Relaxed structures: amorphous SiO2/HfO2 with an oxide layer of 50% Lu and 50% Th

Each slab has the added oxide between SiO2 below and HfO2 above. Learned potentials melted, quenched and relaxed it. DFT then relaxed only its middle, for up to 12 steps.

A slab (Hf24Lu4O110Si24Th4), relaxed in r2SCAN:
166
Lattice="10.5 0 0 0 10.5 0 0 0 29" pbc="T T F"
O 6.88 1.986 5.202
O 9.453 3.037 5.191
O 0.9 5.006 5.295
O 8.8 5.603 5.416
O 7.811 8.13 5.437
O 8.746 0.333 5.575
O 3.539 5.602 5.593
O 6.226 5.941 5.695
Si 8.409 1.913 5.778
Si 9.922 4.499 5.811
O 1.839 7.519 5.806
O 4.389 0.881 5.854
O 4.967 3.49 5.901
Si 7.684 6.596 6.038
Si 5.539 1.998 6.125
Si 2.026 5.938 6.059
O 10.185 8.838 6.124
O 2.057 10.131 6.106
Si 4.941 5.082 6.211
Si 8.664 9.329 6.185
Si 1.22 8.806 6.548
Si 3.386 0.126 6.896
O 8.416 2.32 7.349
O 10.035 4.465 7.44
O 3.985 9.291 7.581
O 5.978 1.661 7.67
O 1.813 5.718 7.66
O 7.998 6.759 7.653
O 8.048 9.364 7.705
O 4.933 5.23 7.815
O 3.024 1.074 8.139
O 1.68 3.224 8.237
O 1.264 8.725 8.17
Si 0.859 4.606 8.354
O 5.887 7.891 8.364
Si 7.259 2.281 8.464
Si 7.469 8.053 8.505
Si 4.512 8.521 8.883
Si 2.797 2.37 9.026
O 6.743 3.715 9.021
Si 5.251 4.386 9.172
O 4.133 3.211 9.275
O 10.085 10.465 9.541
Si 0.546 9.174 9.552
O 7.799 1.371 9.684
O 3.498 7.546 9.678
O 0.616 5.208 9.785
O 4.899 9.726 9.926
O 7.809 7.733 10.092
O 10.259 7.898 10.159
Si 9.16 0.974 10.475
O 2.176 1.934 10.451
O 10.06 2.343 10.617
O 5.191 5.183 10.576
O 1.734 9.315 10.635
Si 2.717 8.087 11.012
Si 9.051 7.42 11.106
Si 0.811 5.551 11.333
Si 0.974 2.419 11.386
Si 4.87 9.954 11.53
O 1.942 6.732 11.592
O 9.721 5.938 11.655
O 4.553 1.074 11.76
O 1.247 4.031 11.824
O 8.873 0.389 11.924
O 3.736 8.825 12.034
O 6.222 9.573 12.243
O 8.795 7.942 12.606
Th 5.078 5.207 12.792
O 1.011 1.821 12.862
Si 4.537 1.913 13.154
O 3.459 3.171 13.221
O 7.149 5.721 13.153
Lu 7.925 9.684 13.319
O 5.846 2.901 13.547
O 0.911 5.45 13.707
Hf 1.518 3.458 14.007
O 3.973 6.867 13.994
Th 9.096 5.697 14.126
O 4.482 0.736 14.237
O 10.023 3.369 14.581
Lu 2.089 6.684 14.918
O 6.483 9.244 15.023
O 0.201 7.641 15.072
O 5.433 5.218 15.237
O 9.306 9.854 15.346
O 1.625 1.912 15.408
Lu 5.435 7.45 15.493
Hf 6.072 3.416 15.576
Th 9.92 1.567 15.839
O 7.922 4.376 15.795
O 2.337 4.693 15.839
Hf 5.448 0.164 15.864
O 7.232 1.63 15.938
O 8.376 7.249 15.923
Si 9.611 8.373 16.02
O 4.504 2.157 16.343
O 3.985 9.139 16.289
Hf 2.657 1.964 17.153
O 2.186 7.127 17.219
O 1.191 0.247 17.438
O 5.921 7.013 17.545
O 0.857 3.143 17.595
O 10.153 8.534 17.572
O 6.087 3.753 17.726
Th 7.798 5.584 17.712
Hf 2.547 9.086 17.68
O 6.123 0.094 17.828
Hf 2.09 5.115 17.759
O 10.381 5.553 17.799
O 9.172 0.969 18.108
Lu 7.275 1.897 18.138
O 3.419 0.496 18.338
O 3.179 3.39 18.475
O 8.549 3.598 18.846
O 3.777 5.665 18.974
Hf 0.097 0.158 19.152
Hf 10.435 7.127 19.168
O 3.764 8.664 19.177
Hf 10.414 3.656 19.289
O 8.583 6.959 19.263
Hf 5.133 7.159 19.346
Hf 4.906 3.901 19.351
Hf 5.01 10.421 19.419
O 1.019 8.898 19.724
O 5.864 1.911 19.811
O 1.057 5.335 19.844
O 0.825 1.852 19.869
O 6.232 5.413 19.853
O 6.212 8.858 19.925
O 5.022 0.135 21.498
O 10.271 0.132 21.495
O 5.021 3.632 21.499
O 10.27 3.628 21.491
O 5.021 7.133 21.498
O 10.269 7.131 21.491
O 2.302 0.131 21.689
O 7.552 0.137 21.693
O 2.301 3.634 21.686
O 7.55 3.635 21.692
O 2.3 7.132 21.691
O 7.55 7.136 21.698
Hf 1.187 1.882 21.972
Hf 6.436 1.885 21.982
Hf 1.188 5.381 21.973
Hf 6.438 5.385 21.983
Hf 1.188 8.882 21.974
Hf 6.439 8.886 21.981
Hf 3.774 0.132 23.081
Hf 9.025 0.134 23.081
Hf 3.772 3.632 23.081
Hf 9.026 3.632 23.079
Hf 3.775 7.131 23.083
Hf 9.028 7.133 23.082
O 10.324 5.38 23.448
O 2.629 1.885 23.498
O 5.072 1.882 23.458
O 7.881 1.886 23.506
O 10.324 1.883 23.451
O 2.629 5.382 23.503
O 5.072 5.384 23.457
O 7.883 5.383 23.509
O 2.63 8.883 23.504
O 5.072 8.882 23.454
O 7.882 8.889 23.508
O 10.324 8.877 23.45

A slab (Hf24Lu4O110Si24Th4), relaxed in r2SCAN:
166
Lattice="10.5 0 0 0 10.5 0 0 0 30" pbc="T T F"
O 8.882 0.385 5.301
O 0.942 1.291 5.395
O 3.593 0.827 5.529
O 0.524 9.231 5.524
O 6.196 0.616 5.614
O 0.556 6.672 5.756
Si 10.387 0.167 5.881
O 2.601 3.229 6.037
Si 7.65 1.052 6.147
Si 2.325 1.642 6.138
O 7.774 2.646 6.094
O 9.667 4.363 6.253
O 2.803 8.039 6.26
O 5.389 7.23 6.444
Si 1.197 8.036 6.377
Si 4.857 0.524 6.512
O 7.023 5.058 6.517
O 4.294 5.002 6.848
Si 0.125 5.529 6.822
Si 8.195 3.984 6.873
Si 5.708 5.776 7.105
Si 4.173 8.086 7.121
O 4.696 9.592 7.213
Si 2.924 4.26 7.252
O 10.269 0.291 7.492
O 1.544 5.079 7.482
O 7.701 0.554 7.699
O 2.305 1.253 7.741
O 4.858 1.587 7.77
O 9.619 6.216 7.916
O 0.794 8.129 7.974
O 8.791 8.791 8.396
Si 8.999 10.402 8.402
O 8.339 3.732 8.47
Si 3.509 1.893 8.647
O 3.883 7.493 8.615
O 3.242 3.494 8.657
O 5.988 5.991 8.693
Si 9.894 7.629 8.652
Si 4.945 6.817 9.656
O 9.312 0.408 9.868
O 3.534 1.022 9.968
Si 8.421 3.859 10.086
O 10.27 7.52 10.252
O 1.518 9.49 10.3
O 5.706 8.082 10.367
O 10.03 3.785 10.517
O 4.167 5.802 10.637
O 7.801 2.495 10.785
O 7.809 5.154 10.834
O 6.226 0.268 10.861
Si 2.671 10.498 10.866
Si 0.587 8.507 11.258
Si 5.502 9.384 11.313
O 1.684 5.342 11.435
O 3.853 9.547 11.487
Th 10.052 1.319 11.686
O 1.829 0.988 11.793
Si 6.853 1.51 11.759
Si 0.35 4.51 11.822
Si 3.257 5.329 11.941
O 10.044 9.389 12.206
Si 8.171 5.768 12.352
O 9.778 5.472 12.522
O 7.975 7.325 12.53
O 1.564 8.068 12.496
O 5.855 2.373 12.605
O 3.479 3.838 12.551
O 8.001 0.809 12.727
O 0.636 3.202 12.706
O 5.87 9.063 12.844
O 3.804 6.294 13.127
O 7.337 4.932 13.483
Lu 7.966 9.153 13.501
Lu 3.819 8.388 13.589
Lu 2.164 1.96 13.794
O 0.055 0.76 13.931
Hf 0.916 9.332 14.039
O 2.628 10.3 13.997
Th 5.18 3.932 14.126
O 3.958 2.284 14.932
O 9.62 3.673 15.24
O 9.693 9 15.17
O 2.151 8.166 15.256
O 4.957 8.614 15.423
O 7.194 10.225 15.398
Th 9.024 1.653 15.579
Lu 7.971 5.095 15.648
O 1.388 2.216 15.796
O 9.729 6.427 15.753
O 7.493 7.756 15.782
O 7.114 2.979 15.91
O 5.726 5.388 15.868
Si 6.389 9.014 16.132
Si 9.134 7.85 16.211
O 3.041 4.552 16.333
Hf 3.179 2.217 16.804
Th 0.737 4.673 16.757
Hf 3.268 8.733 16.782
O 3.81 0.272 17.217
Hf 4.636 5.216 17.5
O 4.818 3.149 17.584
O 8.86 4.621 17.604
O 5.957 9.142 17.684
O 8.761 1.811 17.788
O 3.749 7.058 17.81
O 9.18 8.157 17.763
Hf 6.83 2.97 17.998
O 1.867 3.057 18.164
O 1.119 6.303 18.16
O 1.96 9.158 18.155
O 6.41 4.887 18.588
O 6.235 1.325 18.893
Hf 4.97 10.419 18.951
O 10.32 10.258 19.096
Hf 8.63 5.019 19.522
Hf 2.363 7.057 19.466
Hf 9.221 1.312 19.707
Hf 9.351 8.568 19.716
O 3.429 1.13 19.803
O 0.05 4.439 19.796
O 3.202 5.089 19.832
O 3.643 8.766 19.898
Hf 1.732 10.19 19.907
O 7.884 3.156 19.964
Hf 1.657 3.402 20.046
O 8.071 6.869 20.06
O 8.009 10.169 20.092
O 0.719 1.625 20.326
O 0.831 8.284 20.336
O 5.355 10.265 21.1
O 5.279 3.265 21.208
O 5.331 6.756 21.179
O 8.712 1.519 21.714
Hf 4.325 5.04 21.717
O 8.651 4.963 21.701
O 2.87 6.828 21.738
O 8.745 8.52 21.744
Hf 4.312 1.535 21.752
O 2.842 3.222 21.767
Hf 4.353 8.471 21.822
O 2.804 10.234 21.814
Hf 7.242 3.259 22.053
Hf 7.241 6.762 22.053
Hf 7.242 10.26 22.056
O 6.352 1.51 22.678
O 0.327 3.25 22.71
O 6.353 5.01 22.671
O 0.326 6.755 22.712
O 6.351 8.51 22.68
O 0.326 10.254 22.721
Hf 9.764 1.508 23.426
Hf 9.765 5.008 23.413
Hf 9.764 8.508 23.422
O 3.404 1.506 23.599
Hf 2.078 3.255 23.646
O 3.406 5.01 23.598
Hf 2.079 6.756 23.648
O 3.408 8.508 23.609
Hf 2.079 10.254 23.651
O 8.55 3.257 23.773
O 8.548 6.752 23.768
O 8.547 10.254 23.779
O 1.038 1.508 24.495
O 1.039 5.003 24.486
O 1.037 8.502 24.493

A slab (Hf24Lu4O110Si24Th4), relaxed in r2SCAN:
166
Lattice="10.5 0 0 0 10.5 0 0 0 30" pbc="T T F"
O 8.595 2.858 5.482
O 10.207 0.818 5.747
O 0.786 3.398 5.659
O 5.875 2.416 5.804
O 2.65 5.409 5.821
O 3.262 2.797 5.957
O 3.583 8.041 6.031
O 1.741 9.798 6.023
Si 10.053 2.413 6.085
O 4.184 0.282 6.243
Si 7.246 3.088 6.384
Si 2.167 3.931 6.362
O 9.866 8.601 6.441
Si 4.482 1.883 6.488
O 5.073 6.066 6.595
Si 3.532 6.531 6.635
O 7.477 7.368 6.632
Si 3.209 9.513 6.618
Si 0.245 10.005 6.557
O 7.181 4.684 6.666
Si 6.567 6.095 7.169
Si 8.673 8.107 7.465
O 10.048 2.59 7.695
O 7.49 2.323 7.793
O 2.063 4.099 7.996
O 4.572 2.184 8.077
O 0.291 10.341 8.147
O 2.935 6.519 8.155
O 3.147 9.309 8.22
O 8.343 9.506 8.259
Si 8.811 2.454 8.715
O 8.938 7.068 8.734
O 6.499 6.269 8.79
Si 2.335 5.307 9.067
Si 9.527 10.202 9.157
Si 4.741 1.447 9.493
O 5.172 10.334 9.488
O 9.063 1.165 9.643
O 8.74 3.777 9.593
Si 3.566 9.935 9.649
Si 7.665 6.828 9.803
O 3.182 1.027 9.907
O 0.996 5.736 9.869
O 3.39 4.722 10.135
O 5.762 2.254 10.446
O 10.022 9.294 10.371
O 7.276 8.18 10.656
O 3.093 9.062 10.93
O 7.854 5.698 10.97
Si 8.574 4.246 11.117
O 7.402 0.369 11.457
Si 0.637 5.694 11.46
Si 6.668 1.813 11.738
Si 3.32 4.504 11.747
O 10.034 4.524 11.77
O 7.874 2.981 11.917
O 0.028 7.133 11.859
Si 10.238 8.716 11.862
Si 7.379 9.293 11.894
O 3.034 2.945 12.078
O 1.997 5.356 12.263
O 4.651 5.052 12.397
Si 2.609 9.426 12.48
O 0.977 9.512 12.52
O 8.841 9.027 12.631
O 3.206 0.4 12.887
O 6.202 9.092 12.95
O 5.801 1.722 13.053
Si 2.726 1.941 13.289
Th 5.072 6.956 13.485
O 3.144 8.324 13.491
O 1.184 1.894 13.769
Lu 9.462 1.999 14.015
O 6.917 6.411 14.547
O 3.533 2.233 14.688
O 8.983 3.799 14.709
Th 5.354 0.46 14.842
O 7.729 0.954 14.94
O 5.223 8.645 15.238
O 3.962 6.172 15.273
O 10.216 1.284 15.867
Lu 7.255 8.141 15.854
Lu 1.836 1.461 15.974
Th 7.77 4.832 16.107
O 3.259 10.365 16.114
O 9.119 6.812 16.198
Th 3.342 8.088 16.457
O 5.774 3.684 16.648
O 9.081 9.3 16.616
Lu 3.821 4.545 16.675
Hf 8.53 0.826 16.828
O 1.024 7.98 16.752
O 6.553 10.18 16.843
Si 9.935 7.982 16.949
O 2.16 3.15 17.233
O 6.43 6.825 17.215
O 7.922 2.641 17.384
O 2.73 6.162 17.624
O 10.242 4.744 18.635
O 9.855 7.681 18.57
O 4.68 8.465 18.606
O 10.492 1.547 18.665
Hf 6.416 3.126 18.653
O 7.496 4.938 18.686
O 5.247 1.37 18.759
O 4.9 4.731 18.761
Hf 1.11 6.448 18.803
Hf 6.192 9.997 18.806
O 7.973 0.448 18.963
Hf 1.078 3.205 18.983
Hf 6.3 6.557 19.175
O 7.282 8.411 19.412
O 1.964 4.987 19.879
O 2.008 7.764 19.863
O 2.746 2.728 20.032
O 2.775 10.295 20.137
Hf 9.288 1.304 20.242
O 7.899 2.908 20.179
Hf 8.934 4.721 20.273
Hf 4.01 1.266 20.394
Hf 3.803 4.603 20.421
Hf 9.044 8.075 20.403
Hf 3.653 8.548 20.377
O 7.755 6.377 20.666
O 4.816 6.529 20.723
O 5.168 3.073 20.849
O 10.402 3.075 20.819
O 10.299 6.461 20.796
O 9.92 9.925 20.814
O 5.301 10.044 20.801
O 3.914 1.258 22.485
O 9.164 1.264 22.479
O 3.91 4.762 22.483
O 9.159 4.763 22.48
O 3.913 8.262 22.486
O 9.162 8.255 22.483
O 1.19 1.257 22.681
O 6.441 1.258 22.672
O 1.187 4.758 22.685
O 6.437 4.758 22.673
O 1.189 8.252 22.684
O 6.439 8.259 22.674
Hf 0.075 3.007 22.967
Hf 5.324 3.007 22.964
Hf 0.073 6.505 22.973
Hf 5.323 6.508 22.962
Hf 0.076 10.005 22.966
Hf 5.323 10.008 22.967
Hf 2.66 1.255 24.07
Hf 7.911 1.258 24.062
Hf 2.661 4.756 24.071
Hf 7.907 4.757 24.064
Hf 2.661 8.254 24.073
Hf 7.908 8.257 24.065
O 3.954 3.007 24.436
O 9.202 3.01 24.435
O 3.957 6.508 24.439
O 9.202 6.507 24.444
O 3.954 10.01 24.442
O 9.202 10.011 24.433
O 1.512 3.006 24.497
O 6.76 3.008 24.49
O 1.514 6.505 24.503
O 6.761 6.508 24.488
O 1.512 10.004 24.495
O 6.762 10.008 24.491

A slab (Hf24Lu4O110Si24Th4), relaxed in r2SCAN:
166
Lattice="10.5 0 0 0 10.5 0 0 0 29" pbc="T T F"
O 2.804 2.815 5.184
O 8.186 3.61 5.165
O 5.684 2.677 5.331
O 4.209 0.537 5.395
O 9.304 6.249 5.421
O 7.726 0.898 5.549
O 0.268 4.088 5.505
O 0.856 7.983 5.606
Si 4.201 2.12 5.757
Si 7.235 2.443 5.84
Si 9.264 4.665 5.838
O 8.827 8.846 5.848
O 6.186 9.282 5.827
O 3.549 8.567 5.915
Si 1.425 3.113 6.075
Si 9.853 7.605 6.158
Si 4.667 9.713 6.215
Si 7.643 9.903 6.241
O 0.707 1.694 6.469
Si 2.077 8.446 6.59
O 1.689 9.894 7.195
O 4.124 2.274 7.363
O 8.797 4.752 7.393
O 7.365 2.613 7.462
O 1.978 3.761 7.461
Si 0.971 0.713 7.752
O 2.145 7.383 7.823
O 10.065 7.369 7.784
O 4.688 10.034 7.804
O 7.71 10.076 7.851
Si 2.926 2.761 8.33
Si 7.881 3.848 8.38
O 10.11 0.345 8.515
O 1.993 1.491 8.759
Si 0.854 7.152 8.787
Si 8.677 10.277 9.106
O 9.057 3.205 9.272
O 6.924 4.646 9.391
Si 4.429 10.109 9.412
O 3.481 3.405 9.717
O 0.537 5.828 9.678
O 2.84 10.1 9.849
O 8.967 8.861 9.873
O 5.134 0.921 9.957
O 1.168 8.183 9.961
O 8.094 0.676 10.326
O 4.941 8.816 10.326
Si 1.854 9.337 10.846
Si 7.498 4.607 10.937
Lu 9.358 2.25 10.995
O 9.069 4.997 11.208
Si 10.433 5.855 11.186
Si 3.579 3.536 11.34
Si 9.583 8.9 11.363
O 0.4 9.918 11.417
O 7.414 3.102 11.556
O 6.649 5.776 11.617
Lu 6.173 1.246 11.656
O 4.035 5.071 11.686
O 9.996 7.367 11.804
Si 4.497 8.74 11.906
O 2.143 3.171 11.989
O 2.837 8.788 12.023
O 4.628 2.638 12.218
O 0.933 5.534 12.38
Si 5.267 5.81 12.459
O 8.502 9.285 12.484
O 4.908 7.372 12.637
O 5.231 9.968 12.699
O 10.252 2.539 12.834
Si 1.294 2.375 13.145
O 1.792 0.826 13.201
O 5.643 5.09 13.848
Hf 0.523 6.874 13.844
Si 8.61 8.994 14.122
O 10.208 8.709 14.397
O 6.312 1.761 14.616
O 7.757 7.69 14.607
O 1.657 2.797 14.709
Th 4.371 3.142 14.732
O 2.181 7.36 14.707
O 7.952 10.355 14.665
Lu 5.666 10.207 14.875
O 10.105 5.681 15.018
Th 1.663 0.254 15.32
O 3.881 0.784 15.397
O 3.06 4.941 15.463
Th 7.515 5.506 15.461
O 8.593 3.497 15.561
O 10.065 0.91 15.908
Hf 8.009 1.573 15.947
Si 2.969 6.508 15.883
O 5.739 4.124 16.11
O 4.352 7.387 16.06
Th 0.339 3.933 16.57
O 6.58 10.389 16.805
O 1.835 6.48 17.13
O 1.521 1.976 17.346
O 1.396 9.585 17.449
O 6.764 2.344 17.635
O 9.345 5.816 17.552
O 6.675 5.98 17.574
O 4.146 2.485 17.749
O 9.337 2.353 17.771
O 9.265 9.494 17.806
Lu 0.056 7.712 17.85
O 4.235 9.473 17.887
O 4.136 5.787 18.018
Hf 5.102 7.583 17.982
Hf 0.003 0.651 18.088
Hf 5.316 0.78 18.103
Hf 5.349 4.162 18.093
O 1.508 4.214 18.713
O 6.718 7.965 19.075
Hf 2.603 2.432 19.159
Hf 2.549 5.893 19.245
Hf 8.102 5.865 19.188
Hf 2.635 9.446 19.238
Hf 8.001 2.509 19.31
Hf 7.955 9.462 19.323
O 1.476 7.685 19.416
O 6.718 0.598 19.502
O 1.448 0.661 19.536
O 6.742 4.202 19.486
O 3.945 0.73 19.704
O 9.206 7.61 19.692
O 3.967 7.667 19.692
O 9.249 0.729 19.757
O 3.886 4.081 19.763
O 9.198 4.189 19.76
O 2.798 2.414 21.38
O 8.049 2.422 21.383
O 2.804 5.92 21.379
O 8.052 5.918 21.384
O 2.802 9.425 21.383
O 8.053 9.419 21.384
O 0.077 2.42 21.579
O 5.327 2.417 21.577
O 0.079 5.918 21.573
O 5.329 5.92 21.58
O 0.079 9.419 21.581
O 5.331 9.419 21.574
Hf 4.212 0.668 21.867
Hf 9.465 0.668 21.867
Hf 4.216 4.168 21.863
Hf 9.463 4.169 21.867
Hf 4.217 7.67 21.865
Hf 9.465 7.668 21.867
Hf 1.55 2.417 22.966
Hf 6.798 2.418 22.967
Hf 1.551 5.917 22.962
Hf 6.802 5.918 22.97
Hf 1.551 9.418 22.968
Hf 6.8 9.418 22.967
O 2.844 0.67 23.343
O 8.092 0.671 23.338
O 2.845 4.168 23.333
O 8.094 4.17 23.342
O 2.845 7.67 23.334
O 8.095 7.668 23.34
O 0.402 0.669 23.394
O 5.651 0.668 23.393
O 0.404 4.171 23.392
O 5.653 4.168 23.392
O 0.404 7.666 23.393
O 5.654 7.672 23.395

A slab (Hf24Lu4O110Si24Th4), relaxed in r2SCAN:
166
Lattice="10.5 0 0 0 10.5 0 0 0 29" pbc="T T F"
O 7.322 1.73 5.065
O 6.641 9.567 5.145
O 9.236 10.458 5.174
O 7.495 7.1 5.331
O 0.609 8.67 5.29
O 7.77 4.581 5.383
O 1.306 0.767 5.533
Si 7.697 0.242 5.617
O 10.034 6.24 5.596
O 4.83 7.526 5.733
O 2.22 6.694 5.79
Si 0.179 10.134 5.828
Si 6.352 8.117 5.877
O 3.028 2.708 6.004
Si 7.357 3.101 5.971
Si 8.454 5.959 5.973
O 4.219 4.967 6.093
Si 0.727 7.261 6.091
Si 3.73 6.478 6.357
O 5.844 3.1 6.589
Si 1.938 1.7 6.706
Si 4.263 3.494 6.76
O 8.655 2.882 6.9
O 7.672 0.173 7.251
O 0.671 2.4 7.506
O 6.643 8.289 7.46
O 0.143 10.117 7.458
O 8.443 6.073 7.606
O 0.541 7.594 7.691
O 2.887 0.908 7.792
O 3.634 6.554 7.955
Si 9.725 2.888 8.088
Si 7.491 9.409 8.26
O 3.903 3.24 8.352
Si 0.024 8.908 8.539
O 10.012 4.357 8.722
O 8.909 8.793 8.774
Si 3.404 1.842 9.039
Si 8.671 5.254 8.956
O 7.444 4.19 9.146
O 9.045 2.083 9.338
Si 3.953 6.981 9.437
O 3.499 8.498 9.458
O 6.683 9.807 9.628
O 4.107 0.735 9.932
O 5.512 6.923 9.915
O 0.831 9.292 9.881
Si 7.763 2.852 10.033
O 6.492 1.871 10.088
O 2.271 2.441 10.078
O 8.806 6.119 10.308
O 3.131 6.107 10.603
Si 6.72 0.416 10.813
Th 2.763 9.732 10.938
O 8.043 3.391 11.518
Si 5.701 7.155 11.514
O 8.108 0.457 11.609
Si 2.228 2.583 11.679
Si 8.662 6.731 11.778
O 7.233 7.589 11.845
O 5.573 0.232 11.998
Si 3.581 5.509 12.043
O 5.276 5.595 12.092
O 10.023 7.56 12.057
O 4.559 8.149 12.111
O 0.782 2.181 12.153
O 2.993 3.966 12.221
O 3.203 1.43 12.376
Lu 9.745 0.863 12.782
Si 4.658 1.017 13.069
O 8.391 5.816 13.115
O 1.598 9.042 13.053
Th 7.216 3.857 13.449
Si 0.175 8.319 13.37
O 3.176 6.131 13.485
O 5.29 2.392 13.633
O 9.489 9.375 13.782
O 9.04 2.542 13.934
O 4.094 10.44 14.151
Lu 3.956 8.153 14.275
O 0.184 7.274 14.614
O 5.903 7.79 14.793
O 0.506 1.19 14.853
Th 3.797 4.095 14.937
O 5.834 4.67 14.98
Th 8.001 7.7 14.962
Si 10.163 2.556 15.147
O 0.625 3.848 15.205
Lu 2.371 0.472 15.496
Lu 0.593 5.801 16.022
O 3.358 2.238 16.192
O 2.881 5.601 16.229
O 2.963 9.005 16.156
O 9.136 2.389 16.39
O 8.842 5.956 16.41
O 8.031 9.065 16.638
O 2.086 0.547 17.83
O 1.334 6.834 17.853
O 4.589 4.041 18.047
O 4.594 0.347 18.111
Hf 3.26 9.278 18.082
O 9.966 0.413 18.173
O 2.104 3.86 18.175
O 10.036 4.062 18.194
O 4.24 7.446 18.213
Hf 3.337 2.225 18.265
Hf 8.892 2.235 18.293
Hf 3.052 5.688 18.276
Hf 8.631 5.55 18.355
Hf 8.567 9.428 18.445
O 9.307 7.502 18.543
O 7.469 0.84 18.779
O 7.515 3.668 18.755
O 6.809 6.016 19.129
O 6.889 8.981 19.503
O 1.792 9.052 19.478
Hf 5.783 4.13 19.597
Hf 5.798 0.307 19.684
Hf 0.803 0.391 19.656
Hf 0.514 7.377 19.657
Hf 5.57 7.467 19.723
Hf 0.816 3.914 19.757
O 1.996 2.08 19.898
O 4.859 2.223 19.993
O 1.841 5.707 19.989
O 9.909 2.204 20.13
O 9.764 5.626 20.18
O 4.502 5.679 20.174
O 4.455 9.233 20.17
O 9.872 9.29 20.217
O 0.49 0.443 21.826
O 5.739 0.443 21.816
O 0.489 3.941 21.823
O 5.737 3.946 21.816
O 0.49 7.447 21.822
O 5.738 7.442 21.814
O 3.211 0.446 22.009
O 8.464 0.444 22.016
O 3.208 3.944 22.008
O 8.463 3.945 22.016
O 3.212 7.444 22.016
O 8.461 7.447 22.011
Hf 4.328 2.196 22.295
Hf 9.579 2.195 22.308
Hf 4.325 5.693 22.298
Hf 9.575 5.697 22.301
Hf 4.328 9.196 22.296
Hf 9.58 9.194 22.307
Hf 1.746 0.443 23.407
Hf 6.992 0.442 23.402
Hf 1.741 3.942 23.406
Hf 6.989 3.944 23.402
Hf 1.741 7.444 23.406
Hf 6.989 7.443 23.401
O 0.447 2.195 23.784
O 2.891 2.194 23.825
O 5.695 2.197 23.769
O 8.136 2.194 23.829
O 0.444 5.698 23.774
O 2.886 5.69 23.826
O 5.691 5.695 23.773
O 8.134 5.697 23.825
O 0.45 9.193 23.781
O 2.892 9.197 23.825
O 5.696 9.195 23.77
O 8.138 9.192 23.829
